Relaxed structures from a DFT study of interstitial H near the interface of HfO2/SiO2 on Si0.5Ge0.5(001) strained to Si

They can include metastable forms and reference structures, such as a clean host or a free molecule. Learned potentials proposed many of the starting structures, and made any amorphous part.

A periodic cell (Ge40H5Hf33O130Si82, charge +1), relaxed in r2SCAN:
290
Lattice="10.8885 0 0 0 10.8885 0 1.0953 -0.3708 38.3968" pbc="T T T"
O 2.835 2.763 0.022
Si 4.028 3.871 0.147
O 8.297 8.138 0.066
Si 9.454 9.278 0.123
Si 1.962 7.058 0.223
Si 4.027 9.447 0.212
Si 1.585 1.748 0.257
Si 7.201 6.973 0.329
Si 7.481 1.814 0.409
Si 9.114 3.624 0.421
Si 0.194 8.112 1.421
Si 2.825 0.103 1.48
Si 5.642 2.76 1.525
Ge 5.592 8.234 1.516
Si 8.474 0.053 1.558
Si 3.019 5.498 1.565
Ge 0.061 2.8 1.668
Si 8.295 5.415 1.663
Si 4.245 1.397 2.888
Si 9.745 6.799 2.913
Ge 1.53 9.525 2.865
Ge 7.007 9.612 2.924
Ge 1.542 4.205 2.961
Ge 4.308 6.85 3.014
Ge 9.742 1.325 3.103
Ge 6.925 4.091 3.052
Si 5.58 0.049 4.318
Si 2.904 2.752 4.287
Si 2.913 8.236 4.335
Si 8.377 8.181 4.276
Si 8.35 2.741 4.415
Si 0.141 5.491 4.379
Ge 0.251 10.844 4.441
Ge 5.627 5.493 4.475
Ge 1.521 6.873 5.713
Si 4.255 9.589 5.738
Ge 1.605 1.421 5.792
Ge 6.967 1.37 5.758
Ge 4.187 4.099 5.776
Si 9.714 4.104 5.787
Ge 7.066 6.872 5.802
Ge 9.659 9.516 5.777
Si 2.825 5.484 7.127
Si 5.647 8.262 7.129
Si 2.944 0.036 7.183
Si 8.348 0.035 7.169
Ge 5.59 2.739 7.184
Si 11.054 2.736 7.184
Si 8.398 5.468 7.195
Ge 11.053 8.176 7.205
Si 4.056 7.039 8.345
Ge 4.266 1.374 8.638
Si 9.709 1.355 8.57
Ge 1.549 4.11 8.586
Ge 7.048 4.061 8.58
Ge 1.543 9.587 8.587
Ge 7.029 9.555 8.597
Ge 9.706 6.805 8.652
H 4.822 6.026 9.328
Ge 5.684 0.032 10.044
Si 11.004 -0.011 9.979
Si 8.375 2.672 9.989
Si 2.951 2.799 9.998
Si 2.904 8.225 9.996
Si 8.373 8.201 10.032
Ge 11.078 5.434 10.067
Si 5.835 5.218 10.252
Ge 1.556 1.366 11.255
Ge 9.637 4.059 11.429
Ge 1.599 6.837 11.431
Ge 4.319 9.521 11.419
Ge 7.051 1.378 11.517
Si 4.285 4.034 11.539
Ge 7.034 6.843 11.464
Si 9.698 9.535 11.46
Si 2.938 0.08 12.665
Ge 11.057 2.63 12.727
Si 2.985 5.51 12.843
Si 11.074 8.179 12.818
Si 8.348 -0.063 12.932
Si 5.648 2.698 12.945
Si 8.34 5.451 12.872
Ge 5.66 8.173 12.942
Ge 1.565 4.064 14.031
Ge 1.63 9.601 14.054
Si 4.253 1.278 14.204
Si 9.73 6.814 14.203
Ge 9.753 1.276 14.273
Ge 6.981 4.109 14.353
Ge 4.211 6.865 14.403
Ge 7.043 9.514 14.501
Si 2.648 2.501 15.397
Si 10.929 5.208 15.387
Si 0.55 0.178 15.534
Si 8.722 2.961 15.528
Si 3.266 8.775 15.557
Si 5.065 10.41 15.561
Si 5.847 5.761 15.681
Si 8.275 7.823 15.791
O 1.566 1.394 15.924
O 9.84 4.092 15.963
O 7.065 6.77 16.073
H 0.805 5.846 16.478
O 3.096 3.303 16.731
O 8.19 2.188 16.855
O 11.214 10.255 16.935
H 5.312 0.002 16.95
O 2.494 8.663 17.019
O 5.118 5.431 17.088
O 8.956 8.059 17.263
Si 1.298 9.357 17.903
O 6.507 3.572 18.204
Si 2.616 3.358 18.286
O 10.058 5.89 18.316
Si 7.877 2.721 18.359
O 1.094 3.962 18.384
Si 5.332 4.647 18.483
Si 9.812 7.478 18.535
O 11.248 8.223 18.562
O 9.258 3.456 18.827
O 2.7 1.868 18.877
O 3.847 4.186 18.971
Si 10.535 4.478 18.986
O 1.987 10.244 19.057
O 7.439 1.515 19.31
O 5.962 5.574 19.642
Si 2.098 0.758 19.875
O 9.019 7.729 19.949
O 0.601 1.29 20.228
O 6.692 10.072 20.311
O 10.767 4.734 20.549
Si 7.555 0.546 20.59
O 9.158 0.274 20.736
O 2.973 0.591 21.211
Si 6.42 5.191 21.155
Si 10.411 1.041 21.384
O 7.866 4.529 21.396
Si 9.227 7.995 21.547
Hf 6.027 8.809 21.656
O 5.319 4.153 21.777
O 6.421 6.668 21.844
O 10.409 8.952 21.878
O 7.115 1.204 21.987
O 3.289 5.758 21.989
O 10.054 2.425 22.226
Hf 9.749 4.47 22.165
O 4.173 8.233 22.192
O 9.35 6.585 22.399
O 7.896 8.583 22.381
O 2.883 3.144 22.502
Si 3.921 4.367 22.529
O 1.578 7.693 22.473
O 11.049 0.278 22.664
Si 3.044 7.187 22.692
O 5.411 10.289 22.91
Hf 3.183 1.038 23.133
Hf 0.718 9.232 23.442
O 11.324 4.821 23.471
O 2.606 9.956 23.612
Hf 7.617 6.651 23.667
Hf 6.607 0.854 23.877
O 4.936 1.97 23.919
O 1.612 1.813 24.057
O 6.502 5.021 24.142
O 3.868 4.608 24.183
Hf 10.459 1.539 24.29
O 8.435 1.99 24.335
O 8.891 4.872 24.272
O 3.378 7.215 24.367
O 5.91 7.631 24.358
Hf 1.873 3.829 24.501
Hf 4.461 9.201 24.457
O 11.493 7.829 24.98
Hf 10.461 6.035 25.064
O 8.767 7.462 25.116
O 10.661 10.6 25.059
O 6.244 10.152 25.224
Hf 7.531 3.614 25.337
Hf 5.07 5.934 25.307
O 3.74 0.344 25.376
O 11.025 3.08 25.582
O 1.411 5.483 25.794
O 6.611 1.677 25.881
Hf 4.573 2.209 26.054
O 2.743 3.011 26.224
O 5.617 4.02 26.251
Hf 2.183 7.322 26.334
O 3.742 8.778 26.356
O 6.73 6.277 26.643
O 3.79 6.031 26.831
O 8.627 9.774 26.85
O 9.818 5.996 26.936
Hf 6.842 -0.244 27.09
Hf 8.326 7.592 27.111
Hf 10.546 10.422 27.113
O 1.478 0.779 27.171
O 8.024 3.762 27.229
O 1.305 9.122 27.191
Hf 3.042 10.479 27.226
O 9.948 1.456 27.352
Hf 0.963 2.719 27.48
O 4.716 0.889 27.676
O 6.523 8.811 27.881
Hf 6.535 4.919 28.212
O 9.999 7.948 28.345
O 1.968 6.904 28.394
O 7.292 1.133 28.52
O 10.415 3.915 28.528
O 2.267 3.792 28.642
Hf 8.901 2.497 28.698
O 4.93 3.663 28.766
Hf 3.402 5.474 28.812
O 8.048 6.175 28.871
Hf 9.98 5.856 29.074
O 5.25 6.385 29.17
O 2.793 9.723 29.186
O 10.644 10.337 29.197
Hf 0.859 8.515 29.299
Hf 5.623 1.883 29.525
O 0.949 1.868 29.669
O 7.322 3.472 29.725
Hf 5.793 8.324 29.71
O 5.434 10.479 29.977
O 3.756 1.507 30.222
O 11.092 6.941 30.441
Hf 2.382 2.969 30.52
O 9.301 1.885 30.597
O 2.933 5.116 30.702
O 7.409 8.202 30.69
Hf 3.631 10.361 30.835
Hf 10.923 0.493 30.905
O 9.558 4.67 31.058
O 4.425 8.467 31.208
O 0.945 9.365 31.209
O 5.874 2.508 31.561
Hf 7.951 3.245 31.711
O 1.971 0.862 31.924
O 1.079 3.694 31.969
Si 10.6 4.507 32.272
Si 7.733 8.408 32.258
O 3.522 3.383 32.394
O 7.099 4.93 32.397
O 9.192 7.848 32.535
Hf 11.184 7.87 32.455
O 9.903 0.094 32.599
O 2.414 7.217 32.581
O 7.48 9.956 32.628
Si 4.854 2.605 32.833
Hf 2.534 5.189 32.771
O 11.254 5.816 32.944
O 7.828 1.712 32.955
O 3.24 9.842 33.018
O 6.52 7.594 33.075
Si 8.428 0.249 33.235
O 4.285 1.125 33.219
Si 2.774 0.479 33.308
O 4.745 5.945 33.26
Hf 4.079 7.955 33.269
O 9.784 3.583 33.373
Si 6.394 5.941 33.405
O 5.458 3.328 34.169
O 11.223 8.72 34.255
O 1.947 0.779 34.628
O 2.454 5.197 34.74
O 7.204 5.843 34.824
O 8.28 0.066 34.863
Si 10 3.435 35.029
O 3.441 7.618 35.138
O 11.523 2.883 35.389
O 8.807 2.514 35.58
O 9.665 4.916 35.573
O 9.281 7.47 35.575
Si 1.973 1.959 35.746
O 3.503 2.546 35.66
Si 5.129 2.804 35.689
Si 2.464 6.454 35.749
Si 10.781 8.139 35.681
O 6.211 1.576 35.837
Si 8.512 6.057 35.77
Si 7.823 1.246 35.861
O 11.849 6.986 36.067
O 5.459 3.802 36.947
O 10.83 9.221 36.933
O 1.879 1.261 37.212
O 2.893 5.882 37.22
O 7.904 5.964 37.28
O 8.15 0.781 37.37
H 5.732 9.625 37.37
H 10.702 3.681 37.496
O 3.996 7.96 38.207

A periodic cell (Ge40H5Hf33O130Si82, charge -1), relaxed in r2SCAN:
290
Lattice="10.8885 0 0 0 10.8885 0 1.0953 -0.3708 38.3968" pbc="T T T"
O 8.302 8.139 0.008
Si 4.023 3.891 0.148
Si 9.45 9.289 0.132
Si 1.961 7.076 0.249
Si 4.024 9.456 0.225
Si 1.593 1.763 0.262
Si 7.195 6.992 0.33
Si 7.474 1.828 0.432
Si 9.109 3.633 0.432
Si 0.191 8.131 1.435
Si 2.823 0.117 1.487
Si 5.634 2.793 1.527
Ge 5.594 8.25 1.526
Si 8.472 0.061 1.567
Si 3.014 5.506 1.579
Ge 0.069 2.815 1.67
Si 8.28 5.432 1.658
Si 4.239 1.438 2.882
Si 9.722 6.816 2.905
Ge 1.53 9.543 2.883
Ge 7.007 9.631 2.936
Ge 1.533 4.221 2.981
Ge 4.312 6.861 3.026
Ge 9.746 1.338 3.11
Ge 6.919 4.115 3.069
Si 5.563 0.078 4.294
Si 2.908 2.775 4.305
Si 2.912 8.243 4.344
Si 8.374 8.194 4.283
Si 8.348 2.753 4.42
Si 10.995 5.508 4.37
Ge 0.254 -0.025 4.464
Ge 5.632 5.513 4.508
Ge 1.513 6.857 5.701
Si 4.275 9.601 5.727
Ge 1.626 1.432 5.82
Ge 6.964 1.372 5.756
Ge 4.186 4.111 5.81
Si 9.71 4.108 5.802
Ge 7.081 6.899 5.836
Ge 9.664 9.517 5.794
Si 2.827 5.53 7.123
Si 5.624 8.295 7.112
Si 2.959 0.011 7.192
Si 8.345 0.04 7.177
Ge 5.61 2.75 7.195
Si 11.062 2.753 7.199
Si 8.389 5.456 7.215
Ge 11.073 8.176 7.21
Si 4.005 7.146 8.261
Ge 4.272 1.374 8.637
Si 9.702 1.37 8.579
Ge 1.577 4.128 8.584
Ge 7.05 4.064 8.615
Ge 7.026 9.55 8.591
Ge 1.55 9.588 8.607
Ge 9.707 6.81 8.652
H 4.874 6.087 9.318
Ge 5.69 0.028 10.05
Si 10.975 -0.016 9.97
Si 8.375 2.682 9.992
Si 2.961 2.799 10.005
Si 2.919 8.228 9.964
Si 8.358 8.189 10.035
Ge 11.098 5.445 10.069
Si 5.808 5.197 10.25
Ge 1.564 1.344 11.24
Ge 9.655 4.058 11.424
Ge 1.639 6.844 11.429
Ge 4.321 9.498 11.414
Ge 7.066 1.373 11.524
Ge 7.05 6.787 11.459
Si 9.687 9.521 11.46
Si 4.324 3.998 11.553
Si 2.954 0.068 12.657
Ge 11.074 2.616 12.709
Si 3.005 5.477 12.825
Si 11.084 8.17 12.807
Si 8.353 -0.084 12.935
Si 8.369 5.453 12.87
Ge 5.68 8.146 12.916
Si 5.652 2.675 12.953
Ge 1.581 4.043 14.025
Ge 1.642 9.589 14.049
Si 4.276 1.25 14.211
Si 9.759 6.805 14.211
Ge 9.764 1.269 14.264
Ge 7.002 4.1 14.333
Ge 4.224 6.845 14.383
Ge 7.041 9.493 14.492
Si 2.662 2.475 15.383
Si 10.955 5.194 15.384
Si 0.563 0.172 15.523
Si 8.74 2.968 15.508
Si 3.271 8.739 15.551
Si 5.059 10.366 15.563
Si 5.87 5.749 15.655
Si 8.279 7.811 15.773
O 1.58 1.381 15.955
O 9.86 4.085 15.99
O 7.08 6.752 16.102
H 0.83 5.805 16.495
O 3.112 3.282 16.733
O 8.194 2.206 16.852
O 11.218 10.252 16.941
H 5.298 -0.054 16.961
O 2.486 8.628 17.028
O 5.146 5.396 17.076
O 8.951 8.056 17.271
Si 1.3 9.343 17.886
Si 2.629 3.349 18.271
O 6.509 3.547 18.287
O 10.063 5.889 18.342
Si 7.893 2.712 18.351
O 1.105 3.948 18.404
Si 5.335 4.639 18.473
Si 9.812 7.481 18.523
O 11.242 8.232 18.59
O 2.715 1.87 18.9
O 9.265 3.447 18.857
O 3.849 4.185 18.976
Si 10.545 4.47 18.976
O 1.992 10.228 19.059
O 7.492 1.48 19.296
O 5.946 5.582 19.646
Si 2.099 0.743 19.858
O 9.02 7.723 19.958
O 0.6 1.276 20.226
O 6.7 10.061 20.318
Si 7.566 0.536 20.585
O 10.774 4.722 20.552
O 9.161 0.245 20.783
Si 6.41 5.182 21.144
O 2.962 0.58 21.214
Si 10.422 1.029 21.387
O 7.858 4.53 21.412
Si 9.225 7.982 21.547
Hf 6.029 8.79 21.641
O 5.315 4.144 21.782
O 6.408 6.653 21.854
O 10.394 8.945 21.914
O 7.106 1.206 21.975
O 3.285 5.753 21.996
Hf 9.751 4.462 22.147
O 10.06 2.412 22.235
O 4.174 8.229 22.216
O 9.354 6.575 22.41
O 7.886 8.562 22.384
O 2.872 3.141 22.505
Si 3.916 4.359 22.527
O 1.576 7.689 22.482
O 11.076 0.276 22.669
Si 3.041 7.18 22.7
O 5.425 10.27 22.904
Hf 3.171 1.031 23.121
O 11.317 4.812 23.476
Hf 0.718 9.229 23.451
O 2.61 9.949 23.62
Hf 7.613 6.632 23.662
Hf 6.605 0.848 23.86
O 4.93 1.956 23.907
O 1.613 1.81 24.069
O 6.496 5.006 24.149
O 3.866 4.596 24.185
Hf 10.46 1.537 24.287
O 8.434 1.98 24.335
O 8.886 4.864 24.284
O 3.374 7.203 24.376
O 5.908 7.615 24.371
Hf 1.869 3.825 24.503
Hf 4.466 9.19 24.451
O 11.488 7.827 24.988
Hf 10.456 6.031 25.061
O 8.758 7.455 25.115
O 10.655 10.597 25.061
O 6.243 10.148 25.22
Hf 7.529 3.606 25.338
Hf 5.066 5.924 25.312
O 3.74 0.339 25.381
O 11.022 3.073 25.587
O 1.405 5.48 25.796
O 6.606 1.672 25.872
Hf 4.567 2.2 26.043
O 2.741 3.009 26.229
O 5.614 4.012 26.26
Hf 2.182 7.317 26.337
O 3.74 8.774 26.355
O 6.725 6.275 26.649
O 3.786 6.025 26.834
O 8.623 9.772 26.85
O 9.815 5.998 26.935
Hf 6.838 -0.24 27.085
Hf 8.322 7.59 27.109
Hf 10.543 10.418 27.116
O 1.476 0.775 27.169
O 8.022 3.761 27.229
O 1.305 9.121 27.192
Hf 3.042 10.476 27.227
O 9.945 1.452 27.357
Hf 0.963 2.715 27.486
O 4.715 0.891 27.674
O 6.512 8.819 27.879
Hf 6.535 4.918 28.218
O 9.998 7.953 28.341
O 1.973 6.909 28.396
O 7.289 1.138 28.516
O 10.414 3.916 28.523
O 2.263 3.797 28.642
Hf 8.901 2.498 28.701
O 4.927 3.677 28.781
Hf 3.406 5.473 28.821
O 8.048 6.179 28.871
Hf 9.98 5.857 29.077
O 5.251 6.392 29.172
O 2.793 9.729 29.19
O 10.642 10.338 29.198
Hf 0.858 8.515 29.304
Hf 5.621 1.886 29.529
O 0.947 1.871 29.663
O 7.324 3.476 29.723
Hf 5.785 8.334 29.711
O 5.435 10.496 29.983
O 3.748 1.515 30.21
O 11.094 6.94 30.432
Hf 2.376 2.976 30.524
O 9.304 1.889 30.593
O 2.926 5.118 30.703
O 7.405 8.215 30.682
Hf 3.63 10.372 30.843
Hf 10.921 0.495 30.909
O 9.56 4.678 31.047
O 4.42 8.478 31.202
O 0.936 9.367 31.209
O 5.867 2.518 31.553
Hf 7.95 3.254 31.718
O 1.966 0.865 31.915
O 1.07 3.693 31.969
Si 10.593 4.511 32.271
Si 7.731 8.409 32.254
O 3.516 3.384 32.389
O 7.087 4.941 32.376
O 9.191 7.843 32.512
Hf 11.184 7.876 32.472
O 9.897 0.103 32.596
O 2.411 7.219 32.577
O 7.484 9.956 32.628
Si 4.849 2.609 32.833
Hf 2.531 5.191 32.787
O 7.817 1.708 32.931
O 11.253 5.819 32.939
O 3.228 9.845 33.011
O 6.514 7.598 33.062
Si 8.422 0.253 33.242
O 4.281 1.119 33.186
Si 2.765 0.483 33.307
O 4.739 5.951 33.251
Hf 4.072 7.959 33.281
O 9.763 3.594 33.359
Si 6.389 5.944 33.4
O 5.457 3.332 34.158
O 11.206 8.742 34.247
O 1.935 0.787 34.618
O 2.46 5.212 34.741
O 7.203 5.846 34.806
O 8.268 0.08 34.862
Si 9.989 3.446 35.032
O 3.433 7.625 35.129
O 11.515 2.89 35.355
O 8.784 2.527 35.548
O 9.27 7.483 35.537
O 3.493 2.558 35.611
O 9.657 4.933 35.551
Si 1.966 1.968 35.747
Si 5.119 2.819 35.694
Si 10.766 8.158 35.684
O 6.198 1.583 35.82
Si 8.504 6.073 35.773
Si 2.455 6.465 35.767
Si 7.81 1.258 35.875
O 11.832 6.989 36.02
O 5.449 3.829 36.925
O 10.832 9.234 36.923
O 1.879 1.274 37.201
O 2.873 5.904 37.228
O 7.889 5.987 37.266
O 8.15 0.804 37.371
H 5.72 9.631 37.373
H 10.667 3.663 37.483
O 4.003 7.963 38.188
O 3.936 2.4 38.354

A periodic cell (Ge40H5Hf33O130Si82, charge -1), relaxed in r2SCAN:
290
Lattice="10.8885 0 0 0 10.8885 0 1.0953 -0.3708 38.3968" pbc="T T T"
O 8.302 8.105 0.026
Si 9.45 9.254 0.146
Si 4.023 3.843 0.165
Si 4.025 9.417 0.239
Si 1.59 1.724 0.268
Si 1.958 7.038 0.254
Si 7.203 6.952 0.349
Si 7.473 1.791 0.439
Si 9.105 3.599 0.445
Si 0.189 8.092 1.447
Si 2.821 0.077 1.498
Si 5.629 2.733 1.545
Ge 5.592 8.203 1.539
Si 8.464 0.023 1.575
Si 3.014 5.466 1.581
Ge 0.071 2.783 1.673
Si 8.294 5.396 1.685
Si 4.24 1.366 2.92
Si 9.747 6.774 2.946
Ge 1.527 9.505 2.889
Ge 1.542 4.179 2.991
Ge 4.308 6.813 3.036
Ge 7.005 9.581 2.953
Ge 9.749 1.301 3.104
Ge 6.907 4.076 3.067
Si 2.908 2.731 4.321
Si 2.909 8.204 4.348
Si 8.371 8.15 4.311
Si 5.576 0.009 4.351
Si 8.347 2.718 4.401
Si 0.16 5.482 4.418
Ge 5.612 5.457 4.518
Ge 0.245 10.825 4.463
Ge 6.986 1.343 5.755
Ge 1.602 1.397 5.821
Ge 4.175 4.062 5.836
Si 9.694 4.083 5.78
Ge 1.573 6.834 5.766
Ge 7.048 6.857 5.84
Si 4.259 9.526 5.767
Ge 9.667 9.483 5.804
Si 2.94 -0.021 7.188
Si 8.347 0.009 7.182
Ge 5.623 2.699 7.195
Si 11.01 2.717 7.177
Si 8.383 5.433 7.211
Si 2.876 5.484 7.22
Ge 11.071 8.148 7.225
Si 5.596 8.185 7.205
Ge 1.455 4.122 8.55
Ge 4.278 1.308 8.611
Si 9.691 1.344 8.585
Ge 6.987 4.098 8.616
Si 4.257 6.806 8.599
Ge 7.017 9.528 8.593
Ge 1.548 9.557 8.623
Ge 9.679 6.808 8.659
H 4.113 3.994 8.875
Si 3.168 3.044 9.776
Ge 5.674 -0.001 10.048
Si 11.051 0.037 10.002
Si 8.345 2.698 9.979
Si 5.579 5.44 10.009
Si 2.944 8.179 9.984
Si 8.367 8.217 10.045
Ge 11.045 5.44 10.073
Ge 1.681 1.512 11.119
Ge 9.62 4.057 11.435
Ge 1.593 6.847 11.431
Ge 6.974 6.808 11.382
Ge 4.289 9.517 11.434
Si 9.709 9.572 11.44
Ge 7.026 1.396 11.503
Si 4.325 4.15 11.534
Si 2.909 0.134 12.61
Ge 11.093 2.62 12.663
Si 8.305 5.478 12.825
Si 11.066 8.203 12.804
Si 8.347 -0.035 12.915
Si 5.633 2.755 12.915
Si 2.974 5.524 12.862
Ge 5.677 8.172 12.913
Ge 1.537 4.075 14.022
Ge 1.631 9.638 14.028
Si 4.24 1.315 14.155
Ge 9.764 1.314 14.244
Si 9.7 6.831 14.169
Ge 6.982 4.135 14.332
Ge 4.208 6.899 14.394
Ge 7.033 9.539 14.475
Si 2.639 2.515 15.369
Si 10.902 5.232 15.359
Si 0.549 0.206 15.513
Si 8.725 2.998 15.498
Si 3.272 8.815 15.53
Si 5.057 10.457 15.523
Si 5.849 5.786 15.655
Si 8.258 7.846 15.763
O 1.572 1.409 15.948
O 9.828 4.125 15.999
O 7.056 6.795 16.103
H 0.768 5.887 16.452
O 3.111 3.304 16.723
O 8.185 2.223 16.84
H 5.3 0.054 16.915
O 11.206 10.284 16.933
O 2.5 8.694 17.014
O 5.14 5.421 17.081
O 8.952 8.072 17.256
Si 1.296 9.378 17.871
Si 7.888 2.726 18.34
Si 2.624 3.369 18.26
O 6.503 3.56 18.28
O 10.058 5.908 18.344
O 1.101 3.971 18.387
Si 5.33 4.653 18.47
Si 9.815 7.502 18.508
O 11.248 8.248 18.562
O 9.26 3.462 18.846
O 2.705 1.89 18.891
O 3.844 4.199 18.973
Si 10.54 4.485 18.965
O 1.974 10.251 19.061
O 7.492 1.496 19.293
O 5.945 5.59 19.648
Si 2.093 0.766 19.854
O 9.028 7.749 19.949
O 0.597 1.302 20.23
O 6.7 10.075 20.316
O 10.773 4.723 20.545
Si 7.566 0.551 20.581
O 9.159 0.259 20.786
Si 6.411 5.188 21.143
O 2.96 0.598 21.208
Si 10.422 1.042 21.389
O 7.86 4.537 21.413
Si 9.227 7.993 21.54
Hf 6.031 8.798 21.634
O 5.316 4.149 21.783
O 6.409 6.659 21.854
O 10.394 8.954 21.919
O 7.102 1.219 21.973
O 3.288 5.761 21.996
Hf 9.755 4.471 22.142
O 10.059 2.421 22.243
O 4.179 8.236 22.221
O 9.354 6.583 22.4
O 7.887 8.57 22.379
O 2.872 3.15 22.507
Si 3.918 4.367 22.527
O 1.58 7.697 22.482
O 11.079 0.285 22.668
Si 3.044 7.187 22.701
O 5.43 10.274 22.903
Hf 3.171 1.038 23.116
O 11.321 4.819 23.475
Hf 0.721 9.236 23.451
O 2.614 9.958 23.618
Hf 7.615 6.636 23.658
Hf 6.606 0.853 23.858
O 4.929 1.958 23.91
O 1.616 1.816 24.07
O 3.869 4.603 24.185
O 6.5 5.01 24.15
Hf 10.462 1.542 24.288
O 8.435 1.982 24.337
O 8.889 4.869 24.282
O 3.376 7.208 24.377
O 5.912 7.617 24.375
Hf 4.471 9.194 24.45
Hf 1.873 3.83 24.503
O 11.492 7.83 24.989
Hf 10.459 6.035 25.061
O 8.761 7.456 25.115
O 10.661 10.601 25.061
O 6.249 10.15 25.219
Hf 7.534 3.609 25.339
Hf 5.071 5.926 25.314
O 3.745 0.338 25.387
O 11.025 3.077 25.588
O 1.408 5.482 25.797
O 6.607 1.673 25.873
Hf 4.57 2.199 26.047
O 2.745 3.011 26.228
O 5.618 4.013 26.26
Hf 2.186 7.319 26.337
O 3.745 8.774 26.356
O 6.73 6.273 26.653
O 3.789 6.025 26.835
O 9.818 5.997 26.936
O 8.63 9.77 26.851
Hf 6.845 -0.243 27.083
Hf 8.327 7.586 27.11
Hf 10.55 10.418 27.116
O 1.483 0.774 27.172
O 8.026 3.758 27.232
O 1.31 9.119 27.196
Hf 3.049 10.474 27.231
O 9.951 1.451 27.358
Hf 0.967 2.714 27.485
O 4.721 0.889 27.678
O 6.519 8.818 27.881
Hf 6.539 4.914 28.219
O 10.001 7.947 28.347
O 1.976 6.906 28.398
O 7.295 1.134 28.516
O 10.418 3.913 28.526
O 2.268 3.792 28.643
Hf 8.906 2.495 28.704
O 4.933 3.668 28.78
Hf 3.408 5.471 28.82
O 8.051 6.173 28.874
Hf 9.983 5.853 29.079
O 5.254 6.387 29.173
O 2.798 9.724 29.195
O 10.648 10.334 29.199
Hf 0.861 8.51 29.307
Hf 5.627 1.881 29.532
O 0.952 1.867 29.666
O 7.328 3.469 29.728
Hf 5.791 8.327 29.713
O 5.442 10.488 29.987
O 3.755 1.508 30.214
O 11.098 6.933 30.436
Hf 2.383 2.969 30.524
O 9.308 1.881 30.596
O 2.934 5.111 30.704
O 7.407 8.199 30.689
Hf 3.638 10.365 30.847
Hf 10.927 0.489 30.911
O 9.563 4.668 31.055
O 4.428 8.469 31.207
O 0.937 9.358 31.214
O 5.872 2.51 31.56
Hf 7.954 3.244 31.723
O 1.972 0.854 31.917
O 1.077 3.686 31.97
Si 10.598 4.5 32.276
Si 7.734 8.397 32.26
O 3.522 3.376 32.393
O 7.096 4.928 32.392
O 9.195 7.832 32.519
Hf 11.187 7.867 32.477
O 9.903 0.092 32.596
O 2.415 7.21 32.581
O 7.488 9.945 32.628
Si 4.854 2.6 32.839
Hf 2.535 5.181 32.787
O 7.823 1.696 32.936
O 11.257 5.809 32.943
O 3.233 9.834 33.015
O 6.521 7.586 33.074
Si 8.429 0.241 33.243
O 4.285 1.109 33.191
Si 2.77 0.472 33.31
O 4.745 5.94 33.257
Hf 4.076 7.947 33.286
O 9.775 3.576 33.365
Si 6.395 5.932 33.413
O 5.458 3.318 34.171
O 11.205 8.722 34.259
O 1.939 0.772 34.621
O 2.464 5.194 34.741
O 7.202 5.833 34.824
O 8.277 0.061 34.862
Si 9.996 3.426 35.037
O 3.435 7.607 35.134
O 11.521 2.871 35.368
O 3.498 2.535 35.627
O 8.791 2.506 35.554
O 9.662 4.912 35.556
O 9.272 7.461 35.555
Si 5.125 2.793 35.703
Si 10.768 8.134 35.696
O 6.204 1.557 35.819
Si 1.97 1.946 35.756
Si 8.508 6.049 35.787
Si 2.459 6.444 35.77
Si 7.818 1.236 35.877
O 11.836 6.968 36.029
O 5.46 3.788 36.948
O 10.833 9.205 36.94
O 1.88 1.24 37.205
O 2.876 5.875 37.228
O 7.903 5.945 37.284
O 8.154 0.778 37.372
H 5.724 9.591 37.388
H 10.655 3.634 37.495
O 3.999 7.929 38.203
O 3.936 2.357 38.366
